Relaxed point defects in SbAsSe3 (Pnma)

Each is one defect in a periodic cell, named by the atoms that it adds and removes. Nearby atoms may have rearranged, and its site needn't be the most stable one. Unless it was free, the lattice is the bulk crystal's, which may come from another functional.

Se in place of one As atom (As11Sb12Se37, atomic moments summing to 0.6 μB), loosely relaxed in r2SCAN+rVV10:
60
Lattice="9.6271 0 0 0 11.6163 0 0 0 13.8607" pbc="T T T"
Se 8.038 2.907 0.386
Se 8.031 6.774 0.377
Se 8.031 10.652 0.399
As 3.41 2.909 0.766
As 3.403 6.765 0.767
As 3.408 10.64 0.755
Se 4.84 1.011 1.653
Se 4.827 4.897 1.683
Se 4.846 8.767 1.653
Sb 0.27 0.981 1.897
Sb 0.27 4.847 1.89
Sb 0.28 8.722 1.894
Se 1.931 2.922 2.91
Se 1.941 6.803 2.907
Se 1.946 10.669 2.901
Se 6.769 2.903 4.017
Se 6.742 6.76 4.01
Se 6.756 10.663 4.031
Sb 5.109 0.978 5.045
Sb 5.089 4.816 4.997
Sb 5.021 8.712 5.1
Se 9.625 8.731 5.227
Se 0.011 4.876 5.269
Se 0.047 0.975 5.361
As 8.177 6.773 6.122
As 8.194 10.609 6.134
As 8.194 2.969 6.233
Se 3.144 2.865 6.549
Se 3.257 6.754 6.515
Se 3.326 10.579 6.491
Se 6.41 0.983 7.325
Se 6.396 4.808 7.276
Se 6.425 8.677 7.317
Se 1.293 0.804 7.708
As 1.325 4.849 7.713
As 1.462 8.634 7.661
Se 9.437 3.147 8.634
Se 9.603 6.804 8.598
Se 0.004 10.538 8.609
Sb 4.461 2.869 8.798
Sb 4.528 6.714 8.821
Sb 4.586 10.616 8.788
Se 2.855 0.891 9.817
Se 2.905 8.664 9.808
Se 2.844 4.811 9.855
Se 7.705 0.97 10.95
Se 7.663 4.853 10.973
Se 7.708 8.722 10.95
Sb 9.344 2.927 11.963
Sb 9.36 6.802 11.971
Sb 9.363 10.667 12.004
Se 4.785 2.871 12.201
Se 4.793 6.754 12.196
Se 4.789 10.619 12.186
As 6.215 0.998 13.096
As 6.225 4.883 13.098
As 6.218 8.747 13.104
Se 1.582 0.995 13.487
Se 1.597 4.861 13.485
Se 1.589 8.729 13.471

Se in place of one As atom (As23Sb24Se73, charge +1), relaxed in r2SCAN+rVV10:
120
Lattice="-9.6271 -11.6163 0 9.6271 -11.6163 0 -9.6271 0 13.8607" pbc="T T T"
Se -1.592 -20.335 0.387
Se -1.608 -16.466 0.377
Se -1.607 -12.596 0.406
Se 8.035 -12.595 0.388
Se -1.604 -8.717 0.403
Se -1.605 -4.848 0.378
As 3.393 -16.466 0.771
As -6.235 -12.597 0.768
As 3.398 -12.596 0.778
As -6.235 -8.73 0.77
As 3.4 -8.728 0.778
As 3.393 -4.86 0.77
Se -4.792 -18.387 1.67
Se -4.786 -14.51 1.653
Se 4.834 -14.507 1.671
Se -4.804 -10.64 1.678
Se 4.834 -10.639 1.678
Se -4.787 -6.769 1.653
Sb 0.269 -18.392 1.889
Sb 0.274 -14.522 1.904
Sb -9.356 -10.651 1.887
Sb 0.268 -10.648 1.912
Sb 0.276 -6.772 1.901
Sb 0.271 -2.905 1.891
Se 1.939 -16.463 2.919
Se -7.7 -12.592 2.919
Se 1.93 -12.588 2.927
Se -7.703 -8.71 2.917
Se 1.931 -8.711 2.924
Se 1.94 -4.837 2.918
Se -2.877 -20.326 4.032
Se -2.89 -16.442 4.022
Se -2.875 -12.581 4.017
Se -2.877 -8.711 4.017
Se -2.886 -4.852 4.018
Se -2.875 -0.962 4.029
Sb -4.541 -18.391 5.048
Sb -4.523 -14.524 5.021
Sb -4.52 -10.649 5.011
Sb -4.524 -6.773 5.021
Sb -4.53 -2.902 5.034
Sb 5.064 -10.644 5.061
Se 0.002 -18.358 5.278
Se -9.622 -14.54 5.278
Se 0.014 -14.502 5.278
Se -9.609 -10.646 5.316
Se 0.014 -10.64 5.28
Se 0.014 -6.779 5.277
As -1.411 -16.447 6.191
As -11.077 -12.622 6.185
As -1.419 -12.584 6.19
As -11.081 -8.693 6.187
As -1.419 -8.725 6.19
As -1.411 -4.861 6.189
Se -6.404 -20.332 6.557
Se -6.421 -16.454 6.564
Se -6.473 -12.565 6.57
Se 3.221 -12.589 6.555
Se -6.466 -8.733 6.57
Se -6.427 -4.854 6.566
Se -3.217 -18.393 7.319
Se -3.256 -14.502 7.322
Se -12.851 -10.649 7.318
Se -3.245 -10.649 7.313
Se -3.257 -6.794 7.322
Se -3.223 -2.906 7.315
As -8.221 -18.402 7.693
As -8.2 -14.549 7.684
As 1.405 -14.5 7.693
Se -8.265 -10.639 7.713
As 1.408 -10.646 7.693
As -8.194 -6.73 7.674
Se -9.654 -16.485 8.595
Se -9.664 -12.6 8.624
Se -0.029 -12.589 8.597
Se -9.664 -8.731 8.622
Se -0.028 -8.729 8.596
Se -9.652 -4.835 8.594
Sb -5.098 -20.335 8.844
Sb -14.728 -12.584 8.842
Sb -5.098 -12.591 8.812
Sb -5.1 -8.711 8.82
Sb -5.109 -16.465 8.852
Sb -5.106 -4.841 8.851
Se -6.753 -14.538 9.846
Se -6.779 -10.652 9.849
Se -6.754 -6.767 9.846
Se -6.759 -22.27 9.851
Se -6.765 -18.409 9.854
Se -6.763 -2.9 9.852
Se -11.548 -14.507 10.939
Se -11.548 -6.798 10.939
Se -11.567 -18.396 10.95
Se -1.942 -14.526 10.95
Se -11.57 -10.653 10.97
Se -1.944 -10.654 10.952
Sb -9.91 -20.334 11.974
Sb -9.906 -16.456 11.973
Sb -9.904 -12.582 12.007
Sb -0.284 -12.592 11.974
Sb -9.902 -8.727 12.004
Sb -9.907 -4.853 11.973
Se -4.839 -16.472 12.198
Se -14.472 -12.595 12.203
Se -4.848 -12.591 12.198
Se -14.472 -8.733 12.204
Se -4.846 -8.74 12.197
Se -4.838 -4.855 12.198
As -13.029 -18.381 13.094
As -13.036 -14.507 13.098
As -3.403 -14.516 13.093
As -13.03 -10.64 13.107
As -3.408 -10.642 13.095
As -13.035 -6.773 13.099
Se -8.036 -18.386 13.484
Se -8.041 -14.52 13.492
Se -17.666 -10.648 13.485
Se -8.045 -10.646 13.502
Se -8.04 -6.773 13.488
Se -8.037 -2.906 13.484

Se in place of one As atom (As11Sb12Se37, charge +1), relaxed in HSE06:
60
Lattice="9.6271 0 0 0 11.6163 0 0 0 13.8607" pbc="T T T"
Se 8.042 2.898 0.397
Se 8.024 6.765 0.358
Se 8.04 10.629 0.393
As 3.397 2.882 0.76
As 3.395 6.758 0.755
As 3.396 10.635 0.758
Se 4.81 4.871 1.634
Se 4.813 8.756 1.63
Se 4.794 1.006 1.662
Sb 0.303 4.841 1.842
Sb 0.307 8.712 1.844
Sb 0.298 0.968 1.852
Se 1.918 2.922 2.865
Se 1.941 6.787 2.856
Se 1.923 10.651 2.864
Se 6.76 2.901 4.061
Se 6.728 6.785 4.061
Se 6.759 10.664 4.052
Sb 5.123 0.963 5.05
Sb 5.142 8.711 5.036
Sb 5.137 4.836 5.053
Se 9.611 1.005 5.339
Se 9.586 4.896 5.288
Se 9.59 8.736 5.287
As 8.169 2.895 6.198
As 8.219 6.755 6.214
As 8.176 10.6 6.189
Se 3.188 2.877 6.555
Se 3.204 6.757 6.566
Se 3.169 10.658 6.562
Se 6.381 0.975 7.305
Se 6.378 4.825 7.32
Se 6.366 8.738 7.315
As 1.456 4.894 7.641
Se 1.381 0.987 7.696
As 1.451 8.717 7.656
Se 0.036 2.813 8.585
Se 0.031 6.73 8.563
Se 0.036 10.621 8.591
Sb 4.503 2.907 8.784
Sb 4.493 6.771 8.83
Sb 4.499 10.64 8.779
Se 2.847 0.955 9.786
Se 2.88 4.83 9.797
Se 2.885 8.693 9.8
Se 7.707 0.956 11.007
Se 7.724 4.815 10.979
Se 7.725 8.711 10.975
Sb 9.334 2.9 12.031
Sb 9.331 6.773 11.996
Sb 9.335 10.648 12.028
Se 4.822 2.848 12.199
Se 4.838 6.737 12.193
Se 4.825 10.623 12.197
As 6.231 0.981 13.09
As 6.233 4.858 13.09
As 6.235 8.729 13.086
Se 1.586 0.976 13.486
Se 1.593 4.856 13.473
Se 1.594 8.717 13.473

Se in place of one As atom (As11Sb12Se37, atomic moments summing to 0.7 μB), relaxed in HSE06:
60
Lattice="9.6271 0 0 0 11.6163 0 0 0 13.8607" pbc="T T T"
Se 8.044 2.907 0.389
Se 8.034 6.772 0.383
Se 8.034 10.651 0.399
As 3.397 10.641 0.745
As 3.398 2.907 0.76
As 3.39 6.76 0.76
Se 4.796 1.009 1.638
Se 4.799 8.771 1.637
Se 4.78 4.895 1.672
Sb 0.295 0.983 1.868
Sb 0.293 4.848 1.858
Sb 0.3 8.725 1.862
Se 1.919 2.924 2.871
Se 1.927 6.804 2.864
Se 1.935 10.668 2.855
Se 6.759 2.903 4.047
Se 6.724 6.756 4.053
Se 6.737 10.668 4.072
Sb 5.122 4.802 5.03
Sb 5.129 0.993 5.077
Sb 5.03 8.721 5.143
Se 9.581 8.725 5.239
Se 9.602 4.874 5.28
Se 0.009 0.958 5.407
As 8.165 6.764 6.115
As 8.17 10.595 6.127
As 8.184 2.976 6.251
Se 3.141 2.866 6.531
Se 3.279 6.762 6.517
Se 3.337 10.585 6.496
Se 6.405 0.99 7.324
Se 6.409 4.801 7.278
Se 6.42 8.674 7.313
Se 1.279 0.796 7.709
As 1.338 4.854 7.7
As 1.476 8.626 7.651
Se 9.464 3.172 8.623
Se 0.028 6.807 8.583
Se 0.062 10.535 8.593
Sb 4.426 2.853 8.753
Sb 4.513 6.711 8.794
Sb 4.576 10.619 8.753
Se 2.868 0.868 9.76
Se 2.864 4.813 9.806
Se 2.926 8.661 9.759
Se 7.718 0.974 10.997
Se 7.681 4.848 11.014
Se 7.725 8.725 10.996
Sb 9.32 2.924 12.002
Sb 9.334 6.799 12.012
Sb 9.342 10.669 12.038
Se 4.824 2.876 12.219
Se 4.834 6.756 12.211
Se 4.836 10.624 12.198
As 6.22 1.007 13.106
As 6.238 4.889 13.104
As 6.223 8.754 13.113
Se 1.574 1.001 13.489
Se 1.595 4.863 13.489
Se 1.58 8.73 13.475

Se in place of one As atom (As11Sb12Se37, charge -1), relaxed in HSE06:
60
Lattice="9.6271 0 0 0 11.6163 0 0 0 13.8607" pbc="T T T"
Se 8.033 2.909 0.379
Se 8.065 6.76 0.419
Se 8.023 10.684 0.412
As 3.353 6.748 0.741
As 3.379 10.653 0.729
As 3.364 2.94 0.761
Se 4.793 0.997 1.607
Se 4.777 8.802 1.625
Se 4.742 4.922 1.687
Sb 0.293 1 1.862
Sb 0.27 4.861 1.894
Sb 0.257 8.732 1.874
Se 1.937 10.679 2.825
Se 1.925 2.921 2.879
Se 1.896 6.825 2.866
Se 6.809 6.694 3.934
Se 6.745 2.87 3.985
Se 6.792 10.675 4.046
Sb 5.146 4.777 4.944
Sb 5.157 1.026 5.068
Se 0.017 8.72 5.133
Se 0.065 4.844 5.237
Sb 4.973 8.719 5.211
Se 0.098 0.842 5.474
As 8.178 6.795 5.935
As 8.208 10.521 6.018
As 8.257 3.148 6.33
Se 3.248 2.871 6.452
Se 3.362 6.714 6.505
Se 3.452 10.527 6.463
Se 6.47 4.847 7.17
Se 6.422 0.976 7.339
Se 6.488 8.562 7.261
Se 1.181 0.616 7.667
As 1.333 4.917 7.749
As 1.494 8.594 7.763
Se 9.383 3.346 8.586
Se 0.032 6.844 8.622
Sb 4.502 2.819 8.682
Se 0.067 10.422 8.656
Sb 4.715 10.653 8.708
Sb 4.539 6.678 8.795
Se 3.096 0.85 9.769
Se 2.874 4.772 9.792
Se 2.984 8.641 9.756
Se 7.712 0.992 10.972
Se 7.621 4.883 11.028
Se 7.737 8.726 11.02
Sb 9.259 2.946 11.956
Sb 9.336 6.83 12.026
Sb 9.328 10.687 12.042
Se 4.815 2.909 12.222
Se 4.817 6.77 12.227
Se 4.851 10.599 12.182
As 6.181 1.032 13.122
As 6.228 4.912 13.11
As 6.193 8.782 13.168
Se 1.551 1.038 13.479
Se 1.602 4.859 13.521
Se 1.536 8.737 13.458

As in place of one Sb atom (As13Sb11Se36, charge -2), loosely relaxed in r2SCAN+rVV10:
60
Lattice="9.6271 0 0 0 11.6163 0 0 0 13.8607" pbc="T T T"
Se 8.078 2.886 0.438
Se 8.024 6.773 0.394
Se 8.075 10.672 0.429
As 3.454 2.979 0.755
As 3.463 6.87 0.775
As 3.391 10.776 0.82
Se 4.905 4.746 1.645
Se 4.923 8.582 1.64
Se 4.833 0.971 1.676
As 0.38 1.181 1.67
Sb 0.271 4.954 1.848
Sb 0.301 8.869 1.866
Se 1.832 2.891 2.821
Se 1.958 6.822 2.91
Se 1.932 10.751 2.873
Se 6.753 2.895 4.04
Se 6.769 6.764 4.026
Se 6.726 10.638 4.019
Sb 5.074 0.941 5.04
Sb 5.097 4.822 5.024
Sb 5.079 8.689 5.016
Se 9.615 0.994 5.223
Se 0.019 4.869 5.274
Se 0.012 8.755 5.26
As 8.212 2.84 6.181
As 8.205 6.726 6.177
As 8.218 10.602 6.17
Se 3.231 2.894 6.542
Se 3.244 10.619 6.546
Se 3.223 6.757 6.573
Se 6.396 0.961 7.328
Se 6.397 4.84 7.321
Se 6.392 8.698 7.314
As 1.402 0.995 7.658
As 1.41 4.874 7.687
As 1.413 8.735 7.687
Se 9.623 2.828 8.607
Se 9.623 6.718 8.613
Se 9.614 10.601 8.586
Sb 4.532 2.903 8.84
Sb 4.533 6.779 8.874
Sb 4.54 10.641 8.861
Se 2.867 0.951 9.823
Se 2.878 4.821 9.86
Se 2.863 8.703 9.851
Se 7.695 0.914 10.97
Se 7.743 4.745 11
Se 7.714 8.653 10.951
Sb 9.403 2.832 12.049
Sb 9.382 6.713 12.036
Sb 9.326 10.554 12.018
Se 4.815 2.894 12.225
Se 4.759 6.861 12.228
Se 4.736 10.713 12.215
As 6.203 0.833 13.062
As 6.183 8.587 13.105
As 6.295 4.652 13.16
Se 1.574 4.849 13.442
Se 1.63 0.958 13.514
Se 1.605 8.731 13.474

As in place of one Sb atom (As25Sb23Se72), relaxed in r2SCAN+rVV10:
120
Lattice="-9.6271 -11.6163 0 9.6271 -11.6163 0 -9.6271 0 13.8607" pbc="T T T"
Se -1.592 -20.355 0.363
Se -1.576 -16.476 0.38
Se -1.586 -12.578 0.378
Se 8.032 -12.566 0.362
Se -1.587 -8.727 0.376
Se -1.578 -4.83 0.381
As -6.18 -12.587 0.713
As -6.175 -8.72 0.717
As 3.384 -16.473 0.762
As 3.394 -12.592 0.767
As 3.392 -8.715 0.768
As 3.388 -4.833 0.762
Se -4.751 -10.639 1.642
Se -4.795 -18.378 1.659
Se -4.8 -14.51 1.673
Se 4.831 -14.519 1.66
Se 4.83 -10.637 1.658
Se -4.8 -6.773 1.673
Sb 0.213 -18.457 1.816
As -9.068 -10.644 1.818
Sb 0.22 -2.833 1.815
Sb 0.292 -14.542 1.916
Sb 0.269 -10.648 1.885
Sb 0.292 -6.749 1.915
Se 1.918 -16.502 2.897
Se 1.939 -12.587 2.917
Se -7.726 -12.478 2.855
Se -7.725 -8.813 2.858
Se 1.939 -8.707 2.916
Se 1.921 -4.794 2.895
Se -2.885 -20.321 4.012
Se -2.876 -16.455 4.007
Se -2.872 -12.579 4.007
Se -2.872 -8.703 4.009
Se -2.876 -4.832 4.008
Se -2.885 -0.96 4.01
Sb -4.536 -18.39 5.029
Sb -4.522 -14.52 5.03
Sb -4.521 -10.646 5.032
Sb 5.09 -10.645 5.021
Sb -4.525 -6.772 5.03
Sb -4.531 -2.9 5.028
Se -9.616 -10.644 5.25
Se 0.025 -18.401 5.257
Se -9.602 -14.502 5.259
Se 0.027 -14.524 5.262
Se 0.03 -10.645 5.267
Se 0.026 -6.763 5.264
As -1.41 -16.455 6.166
As -11.038 -12.572 6.165
As -1.411 -12.58 6.168
As -11.036 -8.708 6.166
As -1.411 -8.703 6.168
As -1.411 -4.828 6.167
Se -6.415 -20.322 6.538
Se -6.412 -16.453 6.541
Se -6.407 -12.581 6.534
Se 3.211 -12.587 6.538
Se -6.407 -8.712 6.533
Se -6.41 -4.843 6.541
Se -3.227 -18.388 7.307
Se -3.208 -14.52 7.304
Se -12.861 -10.646 7.305
Se -3.207 -10.647 7.301
Se -3.209 -6.775 7.303
Se -3.226 -2.906 7.31
As -8.209 -18.391 7.679
As -8.214 -14.52 7.671
As 1.418 -14.531 7.68
As -8.228 -10.651 7.657
As 1.412 -10.651 7.676
As -8.214 -6.783 7.67
Se -9.652 -16.45 8.578
Se -9.653 -12.583 8.574
Se -0.024 -12.587 8.577
Se -9.653 -8.716 8.576
Se -0.025 -8.712 8.578
Se -9.651 -4.849 8.58
Sb -5.097 -20.331 8.807
Sb -5.094 -16.455 8.815
Sb -14.722 -12.581 8.803
Sb -5.107 -12.583 8.818
Sb -5.109 -8.714 8.818
Sb -5.094 -4.84 8.815
Se -6.748 -22.268 9.837
Se -6.75 -18.391 9.833
Se -6.754 -14.52 9.836
Se -6.758 -10.652 9.831
Se -6.754 -6.784 9.834
Se -6.75 -2.911 9.833
Se -11.557 -18.397 10.941
Se -11.561 -14.526 10.949
Se -1.934 -14.519 10.939
Se -1.978 -10.65 10.916
Se -11.545 -10.649 10.94
Se -11.561 -6.775 10.948
Sb -9.935 -20.339 11.942
Sb -0.309 -12.581 11.941
Sb -9.885 -16.465 11.963
Sb -9.892 -12.588 11.969
Sb -9.889 -8.713 11.969
Sb -9.89 -4.837 11.962
Se -4.829 -16.463 12.187
Se -14.452 -12.603 12.196
Se -4.846 -12.594 12.193
Se -14.45 -8.713 12.195
Se -4.847 -8.717 12.189
Se -4.825 -4.851 12.186
As -13.01 -18.416 13.116
As -13.033 -14.541 13.076
As -3.381 -14.488 13.118
As -12.98 -10.641 13.11
As -3.425 -10.642 13.076
As -13.034 -6.748 13.076
Se -8.037 -18.406 13.447
Se -8.033 -2.881 13.445
Se -8.038 -14.524 13.485
Se -17.622 -10.645 13.499
Se -8.033 -10.646 13.476
Se -8.042 -6.764 13.483

As in place of one Sb atom (As13Sb11Se36), loosely relaxed in HSE06:
60
Lattice="9.6271 0 0 0 11.6163 0 0 0 13.8607" pbc="T T T"
Se 8.063 2.864 0.39
Se 8.054 6.769 0.397
Se 8.069 10.665 0.384
As 3.418 2.888 0.743
As 3.419 10.634 0.73
As 3.356 6.757 0.78
Se 4.809 1.016 1.646
As 0.499 0.965 1.734
Se 4.765 4.869 1.68
Se 4.76 8.756 1.676
Sb 0.253 4.807 1.83
Sb 0.255 8.753 1.824
Se 1.859 2.81 2.804
Se 1.866 10.772 2.8
Se 1.878 6.794 2.854
Se 6.749 2.915 4.073
Se 6.749 6.785 4.069
Se 6.747 10.66 4.072
Sb 5.126 0.967 5.076
Sb 5.127 4.838 5.077
Sb 5.125 8.711 5.08
Se 9.596 1.013 5.28
Se 9.607 4.874 5.281
Se 9.607 8.764 5.277
As 8.213 2.874 6.203
As 8.224 6.751 6.193
As 8.217 10.629 6.2
Se 3.213 2.897 6.55
Se 3.218 6.768 6.556
Se 3.218 10.638 6.551
Se 6.4 0.976 7.319
Se 6.406 4.859 7.32
Se 6.409 8.715 7.32
As 1.4 0.997 7.655
As 1.413 4.869 7.668
As 1.414 8.736 7.668
Se 0.023 2.863 8.582
Se 0.017 6.735 8.583
Se 0.021 10.606 8.579
Sb 4.498 2.906 8.788
Sb 4.505 6.78 8.793
Sb 4.498 10.652 8.793
Se 2.877 0.959 9.794
Se 2.876 4.829 9.799
Se 2.873 8.706 9.799
Se 7.689 0.961 10.988
Se 7.695 4.831 11.019
Se 7.693 8.699 11.014
Sb 9.318 2.905 12.009
Sb 9.341 6.775 12.016
Sb 9.315 10.652 11.995
Se 4.849 2.869 12.222
Se 4.848 6.739 12.229
Se 4.843 10.606 12.224
As 6.258 0.989 13.114
As 6.24 4.857 13.127
As 6.247 8.734 13.125
Se 1.617 0.976 13.471
Se 1.569 4.849 13.472
Se 1.585 8.728 13.473

As in place of one Sb atom (As13Sb11Se36, charge -2), loosely relaxed in HSE06:
60
Lattice="9.6271 0 0 0 11.6163 0 0 0 13.8607" pbc="T T T"
Se 7.907 6.785 0.312
Se 8.322 10.759 0.303
Se 7.624 3.173 0.442
As 3.468 6.824 0.788
As 0.206 1.06 0.915
As 3.372 10.735 0.938
As 3.47 2.931 1.038
Se 4.913 4.776 1.73
Se 4.984 8.401 1.704
Se 4.788 1.044 1.844
Sb 0.395 8.821 1.893
Sb 0.391 4.879 2.067
Se 1.891 2.928 2.897
Se 1.999 6.811 2.912
Se 1.903 10.7 2.883
Se 6.68 10.637 4.024
Se 6.78 2.894 4.117
Se 6.822 6.756 4.099
Sb 5.175 4.819 4.979
Sb 5.126 0.939 5.053
Sb 5.124 8.725 5.072
Se 9.57 1.021 5.27
Se 9.572 8.739 5.27
Se 0.023 4.917 5.392
As 8.189 6.768 6.229
As 8.238 10.587 6.247
As 8.172 2.746 6.321
Se 3.192 2.902 6.548
Se 3.301 10.609 6.548
Se 3.201 6.742 6.581
Se 6.446 0.972 7.323
Se 6.347 4.864 7.334
Se 6.423 8.724 7.317
As 1.459 1.089 7.574
As 1.391 4.919 7.599
As 1.455 8.71 7.658
Se 0.006 10.58 8.491
Se 0.05 2.812 8.596
Se 0.067 6.754 8.616
Sb 4.5 2.931 8.824
Sb 4.517 6.755 8.829
Sb 4.458 10.651 8.905
Se 2.842 0.966 9.762
Se 2.819 8.72 9.797
Se 2.968 4.84 9.868
Se 7.661 8.658 10.949
Se 7.695 0.895 10.971
Se 7.716 4.83 10.994
Sb 9.263 10.548 11.737
Se 4.858 2.809 12.034
Sb 9.277 6.691 12.014
Se 4.685 7.075 12.164
Se 4.707 10.693 12.161
Sb 9.438 2.727 12.583
As 6.125 0.922 12.879
As 6.265 4.756 12.992
As 6.151 8.64 13.141
Se 2.05 0.643 13.373
Se 1.429 4.788 13.556
Se 1.728 8.681 13.571

Se in place of one Sb atom (As12Sb11Se37, charge +1), loosely relaxed in r2SCAN+rVV10:
60
Lattice="9.6271 0 0 0 11.6163 0 0 0 13.8607" pbc="T T T"
Se 8.108 2.818 0.353
Se 8.071 6.772 0.403
Se 8.097 10.699 0.355
As 3.49 2.898 0.729
As 3.49 10.626 0.692
As 3.331 6.755 0.792
Se 0.635 0.952 1.596
Se 4.885 1.023 1.66
Se 4.786 4.857 1.717
Se 4.783 8.763 1.707
Sb 0.181 4.81 1.843
Sb 0.18 8.741 1.811
Se 1.831 2.797 2.833
Se 1.831 10.805 2.813
Se 1.857 6.799 2.88
Se 6.741 6.785 4.033
Se 6.752 10.665 4.044
Se 6.761 2.91 4.052
Sb 5.105 0.964 5.076
Sb 5.114 4.831 5.076
Sb 5.108 8.714 5.081
Se 0.009 1.01 5.311
Se 0.027 4.873 5.284
Se 0.023 8.769 5.273
As 8.207 2.88 6.22
As 8.233 6.759 6.188
As 8.208 10.628 6.206
Se 3.188 2.898 6.572
Se 3.195 6.772 6.57
Se 3.2 10.649 6.568
Se 6.395 0.975 7.35
Se 6.406 4.856 7.353
Se 6.407 8.707 7.352
As 1.365 0.992 7.686
As 1.411 4.876 7.694
As 1.409 8.727 7.699
Se 9.592 2.87 8.612
Se 9.592 6.743 8.601
Se 9.588 10.597 8.612
Sb 4.497 2.916 8.838
Sb 4.516 6.785 8.832
Sb 4.501 10.651 8.841
Se 2.866 0.957 9.893
Se 2.857 4.839 9.869
Se 2.854 8.7 9.867
Se 7.642 0.965 10.929
Se 7.661 4.842 10.978
Se 7.663 8.688 10.978
Sb 9.324 2.924 11.88
Sb 9.314 10.639 11.874
Sb 9.41 6.774 11.985
Se 4.812 2.888 12.238
Se 4.81 6.732 12.219
Se 4.812 10.58 12.24
As 6.289 0.995 13.139
As 6.227 4.868 13.12
As 6.247 8.71 13.129
Se 1.74 0.97 13.302
Se 1.597 8.726 13.448
Se 1.567 4.853 13.468

Se in place of one Sb atom (As12Sb11Se37, charge -1), loosely relaxed in r2SCAN+rVV10:
60
Lattice="9.6271 0 0 0 11.6163 0 0 0 13.8607" pbc="T T T"
Se 7.874 3.019 0.306
Se 8.002 6.814 0.364
Se 7.992 10.699 0.381
As 3.476 6.783 0.608
As 3.484 2.869 0.67
As 3.434 10.609 0.95
Se 4.888 4.835 1.598
Se 4.981 8.625 1.565
Se 4.873 1.03 1.688
Se 0.474 1.225 1.783
Sb 0.249 4.883 1.836
Sb 0.517 8.811 2.087
Se 1.838 2.892 2.861
Se 1.965 6.697 2.886
Se 2.342 10.369 3.165
Se 6.752 2.912 4.031
Se 6.751 6.778 4.027
Se 6.684 10.655 4.016
Sb 5.063 0.968 5.036
Sb 5.11 4.839 5.028
Sb 5.023 8.726 5.046
Se 9.608 0.99 5.235
Se 9.613 4.875 5.273
Se 9.599 8.759 5.272
As 8.209 2.848 6.175
As 8.168 6.751 6.179
As 8.175 10.625 6.182
Se 3.207 2.908 6.537
Se 3.188 6.762 6.553
Se 3.254 10.625 6.551
Se 6.371 0.97 7.32
Se 6.379 4.853 7.32
Se 6.373 8.703 7.32
As 1.375 0.991 7.644
As 1.385 4.875 7.666
As 1.404 8.735 7.681
Se 9.598 2.828 8.595
Se 9.609 6.735 8.598
Se 9.591 10.621 8.565
Sb 4.484 2.906 8.823
Sb 4.5 6.786 8.84
Sb 4.534 10.647 8.864
Se 2.845 0.951 9.824
Se 2.846 4.831 9.839
Se 2.832 8.714 9.835
Se 7.613 0.95 10.929
Se 7.72 4.865 10.914
Se 7.758 8.725 10.896
Sb 9.275 2.935 11.954
Sb 9.372 6.825 12.004
Sb 9.284 10.668 12.004
Se 4.757 2.85 12.209
Se 4.754 6.859 12.155
Se 4.728 10.643 12.191
As 6.194 0.877 13.076
As 6.19 8.725 13.077
As 6.288 4.779 13.16
Se 1.575 4.828 13.43
Se 1.63 8.761 13.545
Se 1.623 0.944 13.605

Se in place of one Sb atom (As12Sb11Se37, atomic moments summing to 0.7 μB), loosely relaxed in r2SCAN+rVV10:
60
Lattice="9.6271 0 0 0 11.6163 0 0 0 13.8607" pbc="T T T"
Se 7.976 10.575 0.301
Se 8.026 2.826 0.379
Se 8.045 6.747 0.4
As 3.42 6.757 0.671
As 3.519 10.616 0.665
As 3.463 2.946 0.911
Se 4.927 4.929 1.623
Se 4.858 8.752 1.647
Se 0.611 0.764 1.73
Se 4.891 1.02 1.685
Sb 0.222 8.691 1.804
Sb 0.437 4.775 2.037
Se 1.937 6.859 2.891
Se 1.872 10.701 2.862
Se 2.22 3.127 3.088
Se 6.71 2.924 4.027
Se 6.733 6.794 4.018
Se 6.735 10.669 4.012
Sb 5.069 0.968 5.034
Sb 5.046 4.836 5.049
Sb 5.094 8.714 5.037
Se 9.618 1.041 5.232
Se 9.613 8.767 5.247
Se 9.612 4.884 5.273
As 8.18 2.881 6.179
As 8.177 6.776 6.171
As 8.2 10.649 6.157
Se 3.209 2.912 6.541
Se 3.184 6.785 6.546
Se 3.195 10.644 6.536
Se 6.371 0.974 7.315
Se 6.367 4.863 7.323
Se 6.395 8.722 7.309
As 1.364 1.003 7.644
As 1.393 4.874 7.677
As 1.379 8.73 7.676
Se 9.587 2.862 8.581
Se 9.586 6.744 8.588
Se 9.577 10.621 8.574
Sb 4.514 2.916 8.821
Sb 4.49 6.786 8.824
Sb 4.474 10.662 8.818
Se 2.843 0.966 9.838
Se 2.845 4.833 9.84
Se 2.826 8.71 9.839
Se 7.645 0.956 10.934
Se 7.736 4.811 10.934
Se 7.692 8.659 10.944
Sb 9.294 10.642 11.896
Sb 9.31 2.898 11.98
Sb 9.398 6.741 12.017
Se 4.803 2.877 12.193
Se 4.792 6.685 12.184
Se 4.785 10.598 12.231
As 6.255 1.05 13.127
As 6.241 4.813 13.084
As 6.286 8.727 13.126
Se 1.622 8.731 13.441
Se 1.664 0.959 13.503
Se 1.605 4.834 13.518
